Relaxed structures from a DFT study of the aqueous cleavage of the Si-O bond of SiF3-OSiH3 (a cluster model of SiO2) by water (helped by NH4⁺); 3 further explicit waters

They can include metastable forms and fragments. Learned potentials proposed many of the starting structures.

The reactants' complex (3 F, 15 H, 1 N, 5 O and 2 Si atoms, charge +1, singlet), relaxed in B3LYP-D4 in a continuum of water:
26
pbc="F F F"
F 0.375 -0.679 -3.552
Si 0.791 -0.522 -2.025
F 1.801 -1.712 -1.743
F -0.542 -0.798 -1.215
O 1.408 0.912 -1.809
Si 2.295 2.036 -0.958
O 1.362 -0.395 0.93
N -2.096 -1.674 1.242
O -1.004 0.924 1.391
O 0.416 -2.948 1.227
O -1.596 2.293 -0.901
H 1.481 2.574 0.149
H 3.531 1.401 -0.456
H 2.621 3.108 -1.923
H 2.075 -0.137 1.533
H 0.867 -2.074 1.109
H -1.238 1.459 0.592
H -2.626 -1.798 0.372
H -1.23 -2.266 1.216
H -2.686 -1.949 2.034
H 0.577 0.138 1.203
H -1.156 1.501 2.155
H 0.623 -3.451 0.425
H -1.807 -0.674 1.338
H -2.02 1.708 -1.549
H -2.223 3.024 -0.787

The products' complex (3 F, 15 H, 1 N, 5 O and 2 Si atoms, charge +1, singlet), relaxed in B3LYP-D4 in a continuum of water:
26
pbc="F F F"
F 1.755 -0.204 -1.889
Si 0.391 -0.833 -2.408
F -0.389 0.319 -3.172
F 0.809 -1.9 -3.507
O -0.308 1.635 -0.307
Si -0.593 3.071 -1.085
O 1.049 -2.176 1.125
N 1.842 0.557 1.135
O -0.447 -1.562 -1.275
O -1.986 -0.329 0.381
O -1.043 -1.28 2.688
H -0.94 4.14 -0.115
H -1.701 2.93 -2.06
H 0.666 3.425 -1.779
H 1.632 -2.945 1.215
H 0.618 -2.26 0.252
H 1.079 1.03 0.597
H 2.745 0.736 0.683
H 1.658 -0.469 1.161
H 1.87 0.926 2.091
H -1.107 -1.098 -0.653
H -1.766 -0.68 1.291
H -2.948 -0.374 0.273
H -1.057 1.058 -0.011
H -0.273 -1.727 2.266
H -1.555 -1.99 3.104

An intermediate (3 F, 15 H, 1 N, 5 O and 2 Si atoms, charge +1, singlet), relaxed in B3LYP-D4 in a continuum of water:
26
pbc="F F F"
F 0.593 2.995 1.313
Si 1.221 1.579 0.602
F 2.732 2.079 0.975
F 1.893 0.2 -0.143
O 0.414 0.603 1.683
Si -0.564 0.936 2.986
O -0.51 0.198 -2.422
N -0.039 -1.999 0.57
O 0.517 1.981 -0.872
O -2.285 -1.047 -0.966
O 1.526 -1.346 -2.374
H 0.177 1.692 4.021
H -0.97 -0.383 3.525
H -1.769 1.688 2.569
H 1.924 -0.87 -1.616
H -1.24 -0.266 -1.893
H 0.289 -1.122 1.021
H 0.684 -2.352 -0.066
H -0.241 -2.708 1.282
H -0.901 -1.783 0.029
H 0.012 2.809 -0.865
H -0.138 0.944 -1.829
H -2.874 -1.651 -1.447
H -2.871 -0.459 -0.462
H 2.152 -1.246 -3.108
H 0.268 -0.47 -2.513

An intermediate (3 F, 15 H, 1 N, 5 O and 2 Si atoms, charge +1, singlet), relaxed in B3LYP-D4 in a continuum of water:
26
pbc="F F F"
F 1.514 2.132 0.981
Si 1.463 0.643 0.188
F 3.074 0.715 -0.059
F 1.373 -0.759 -0.729
O 0.895 -0.145 1.533
Si 0.621 0.341 3.102
O -0.877 0.15 -2.703
N -0.179 -2.696 0.757
O 0.378 1.358 -0.933
O -1.859 -2.096 -1.488
O -0.504 3.751 -0.783
H -0.422 1.39 3.153
H 1.873 0.834 3.72
H 0.149 -0.867 3.817
H -0.588 4.156 -1.662
H -1.241 -0.687 -2.313
H 0.244 -1.802 1.078
H -0.811 -2.507 -0.051
H 0.567 -3.335 0.462
H -0.708 -3.13 1.521
H 0.053 2.329 -0.856
H -0.123 0.822 -1.701
H -2.78 -1.951 -1.216
H -1.898 -2.855 -2.094
H 0.09 4.34 -0.29
H -0.305 -0.13 -3.436

An intermediate (3 F, 15 H, 1 N, 5 O and 2 Si atoms, charge +1, singlet), relaxed in B3LYP-D4 in a continuum of water:
26
pbc="F F F"
F 1.566 2.127 0.915
Si 1.469 0.63 0.142
F 3.075 0.669 -0.138
F 1.336 -0.782 -0.754
O 0.909 -0.13 1.508
Si 0.668 0.386 3.072
O -0.919 0.142 -2.711
N -0.225 -2.671 0.785
O 0.372 1.349 -0.964
O -1.845 -2.14 -1.522
O -0.47 3.756 -0.933
H -0.356 1.455 3.121
H 1.937 0.866 3.664
H 0.184 -0.8 3.814
H 0.209 4.381 -1.237
H -1.263 -0.705 -2.327
H 0.211 -1.776 1.083
H -0.84 -2.498 -0.04
H 0.513 -3.334 0.523
H -0.776 -3.069 1.553
H 0.066 2.329 -0.905
H -0.145 0.813 -1.72
H -2.786 -2.047 -1.296
H -1.811 -2.901 -2.125
H -0.714 4.066 -0.045
H -0.366 -0.116 -3.465

An intermediate (3 F, 15 H, 1 N, 5 O and 2 Si atoms, charge +1, singlet), relaxed in B3LYP-D4 in a continuum of water:
26
pbc="F F F"
F -2.905 0.647 0.36
Si -1.84 -0.055 -0.656
F -2.684 0.467 -1.992
F -2.072 -1.613 -1.044
O -1.011 -0.694 0.908
Si -1.131 -0.102 2.492
O 1.715 1.034 0.34
N -0.389 2.005 -3.539
O -0.472 0.717 -1.109
O 2.823 -1.229 1.542
O 0.674 -2.462 0.474
H -0.022 -0.744 3.227
H -2.437 -0.487 3.063
H -0.975 1.366 2.459
H 0.331 0.764 -0.515
H 1.591 1.705 1.029
H 0.462 -3.3 0.915
H -0.519 1.307 -4.281
H -1.155 2.687 -3.585
H 0.504 2.49 -3.687
H -0.392 1.528 -2.599
H 2.118 0.263 0.8
H 3.724 -1.463 1.265
H 2.848 -1.221 2.513
H -0.303 -1.474 0.736
H 1.518 -2.137 0.883
